Relaxed structures from a DFT study of the aqueous equilibrium [Zn(OH)3(H2O)]⁻ ⇌ [Zn(OH)4]²⁻ + H⁺

They can include metastable forms and fragments. Learned potentials proposed many of the starting structures.

A dissolved species (4 H, 4 O and 1 Zn atoms, charge -2, singlet), relaxed in B3LYP-D4 in a continuum of water:
9
pbc="F F F"
Zn 0.006 -0.002 0.001
O 0.28 1.315 1.475
O 0.824 -1.789 0.351
O -1.917 -0.46 -0.28
O 0.841 0.928 -1.556
H -0.132 0.98 2.283
H 1.787 -1.7 0.366
H -2.44 0.353 -0.296
H 0.751 0.374 -2.344

A dissolved species (4 H, 4 O and 1 Zn atoms, charge -2, singlet), relaxed in B3LYP-D4 in a continuum of water:
9
pbc="F F F"
Zn 0.04 -0.159 0.046
O 0.036 0.023 2.034
O 1.459 -1.526 -0.258
O -1.69 -0.828 -0.693
O 0.39 1.588 -0.86
H 1.13 2.029 -0.419
H -0.651 0.653 2.295
H 1.527 -1.711 -1.205
H -2.24 -0.071 -0.94

A dissolved species (4 H, 4 O and 1 Zn atoms, charge -2, singlet), relaxed in B3LYP-D4 in a continuum of water:
9
pbc="F F F"
Zn 0.179 0.171 -0.041
O 1.871 0.323 1.005
O -0.037 -1.568 -1.006
O 0.357 1.611 -1.407
O -1.343 0.417 1.234
H -2.126 -0.019 0.87
H -0.369 -2.23 -0.384
H -0.33 1.504 -2.079
H 1.798 -0.21 1.809

A dissolved species (4 H, 4 O and 1 Zn atoms, charge -2, singlet), relaxed in B3LYP-D4 in a continuum of water:
9
pbc="F F F"
Zn -0.154 0.036 -0.058
O 1.814 0.309 0.16
O -1.065 1.528 -1.015
O -0.593 -1.537 -1.204
O -0.892 -0.123 1.792
H -0.25 -2.341 -0.79
H 2.24 0.254 -0.707
H -0.21 -0.487 2.373
H -0.89 2.36 -0.552

A dissolved species (4 H, 4 O and 1 Zn atoms, charge -2, singlet), relaxed in B3LYP-D4 in a continuum of water:
9
pbc="F F F"
Zn 0.098 0.157 -0.002
O 1.594 -0.755 -0.96
O -1.677 -0.616 -0.502
O 0.077 2.084 -0.503
O 0.467 0.016 1.956
H -1.719 -1.536 -0.204
H -0.701 2.508 -0.114
H 1.321 -0.941 -1.87
H 0.54 -0.917 2.199

A dissolved species with 12 outer waters (28 H, 16 O and 1 Zn atoms, charge -2, singlet), relaxed in B3LYP-D4 in a continuum of water:
45
pbc="F F F"
Zn -0.225 0.105 0.504
O 0.533 0.191 2.343
O 1.094 -0.727 -0.724
O -1.893 -0.97 0.424
O -0.598 2.002 -0.038
H -0.136 2.539 0.63
H -0.167 0.008 2.987
H 0.686 -0.724 -1.609
H -2.566 -0.577 1.01
O -3.877 0.572 1.93
H -3.69 1.274 1.254
H -4.772 0.263 1.727
O 3.545 2.641 0.898
H 3.288 2.122 0.087
H 3.898 3.476 0.558
O 2.811 1.215 -1.283
H 2.175 1.789 -1.76
H 2.229 0.437 -1.017
O 0.489 2.387 -2.355
H 0.201 3.235 -2.723
H 0.04 2.301 -1.441
O -3.169 2.389 0.027
H -2.157 2.28 0.013
H -3.326 3.317 0.254
O 2.299 -1.823 2.531
H 1.655 -1.06 2.492
H 2.029 -2.383 1.772
O 1.309 -3.157 0.222
H 0.381 -3.364 0.486
H 1.241 -2.239 -0.201
O -1.352 -3.462 0.959
H -1.857 -4.003 0.335
H -1.612 -2.502 0.754
O -2.746 -0.476 -2.001
H -3.17 0.394 -1.945
H -2.442 -0.672 -1.053
O 1.121 2.817 2.32
H 0.905 1.844 2.399
H 1.978 2.827 1.839
O 2.337 -5.005 -1.486
H 3.104 -5.375 -1.025
H 1.965 -4.334 -0.856
O -0.314 -0.124 -3.302
H -1.195 -0.242 -2.872
H -0.05 0.793 -3.065

A dissolved species with 12 outer waters (28 H, 16 O and 1 Zn atoms, charge -2, singlet), relaxed in B3LYP-D4 in a continuum of water:
45
pbc="F F F"
Zn -0.808 0.255 0.24
O -1.169 -0.14 2.16
O 0.931 -0.659 -0.072
O -2.221 -0.41 -0.993
O -0.793 2.2 -0.162
H -0.411 2.712 0.573
H -2.015 0.246 2.429
H 1.196 -0.535 -1.003
H -2.842 0.321 -1.138
O 0.801 3.55 1.961
H 1.565 3.428 1.359
H 0.8 2.727 2.506
O 0.885 1.111 3.31
H 1.633 0.803 2.754
H 0.088 0.638 2.923
O -2.94 -2.819 -0.15
H -2.452 -2.875 0.703
H -2.755 -1.884 -0.464
O -0.973 -1.406 -3.097
H -0.837 -2.313 -2.746
H -1.48 -0.962 -2.349
O 1.113 2.477 -1.971
H 0.345 2.38 -1.323
H 1.873 2.626 -1.371
O -0.866 -3.886 -1.689
H -1.671 -3.596 -1.195
H -0.148 -3.741 -1.031
O 1.473 -0.113 -2.912
H 0.586 -0.531 -3.033
H 1.302 0.821 -2.64
O 2.779 0.393 1.368
H 2.073 -0.064 0.779
H 3.521 -0.225 1.438
O 0.861 -3.199 0.38
H 0.939 -2.197 0.198
H 1.754 -3.509 0.592
O -1.296 -2.808 2.145
H -0.494 -3.044 1.631
H -1.26 -1.807 2.202
O 2.926 2.826 0.198
H 3.006 1.927 0.612
H 3.812 3.216 0.234
O -3.281 2.591 -0.924
H -2.323 2.502 -0.621
H -3.227 2.973 -1.811

A dissolved species with 12 outer waters (28 H, 16 O and 1 Zn atoms, charge -2, singlet), relaxed in B3LYP-D4 in a continuum of water:
45
pbc="F F F"
Zn -0.508 0.248 -0.526
O -0.7 0.08 1.435
O 0.519 -1.322 -1.181
O -2.288 0.218 -1.453
O 0.284 1.99 -1.053
H 1.256 1.946 -1.14
H -1.276 0.787 1.779
H -0.104 -1.859 -1.698
H -2.211 0.889 -2.154
O 2.911 -0.861 -2.171
H 3.457 -1.459 -1.617
H 1.97 -1.045 -1.858
O -0.972 -2.46 2.055
H -0.126 -2.753 1.664
H -0.974 -1.476 1.836
O 1.704 -2.483 0.86
H 1.806 -1.716 1.47
H 1.221 -2.086 0.066
O -0.343 -2.351 4.722
H -0.57 -2.396 3.758
H 0.446 -1.791 4.757
O -2.101 -2.218 -2.484
H -2.213 -1.278 -2.142
H -2.085 -2.133 -3.449
O 4.162 -2.611 -0.31
H 3.286 -2.644 0.16
H 4.3 -3.509 -0.647
O -4.093 1.025 0.248
H -3.414 0.719 -0.444
H -4.733 1.562 -0.242
O -0.62 3.791 0.593
H -0.995 4.49 0.038
H -0.235 3.112 -0.059
O -2.482 2.357 2.064
H -1.864 2.906 1.525
H -3.097 1.947 1.41
O -1.139 2.468 -3.219
H -0.548 2.331 -2.414
H -1.585 3.312 -3.06
O 3.167 1.689 -1.291
H 3.523 2.214 -2.023
H 3.13 0.757 -1.639
O 1.718 -0.134 2.397
H 0.766 0.017 2.083
H 1.65 -0.27 3.353
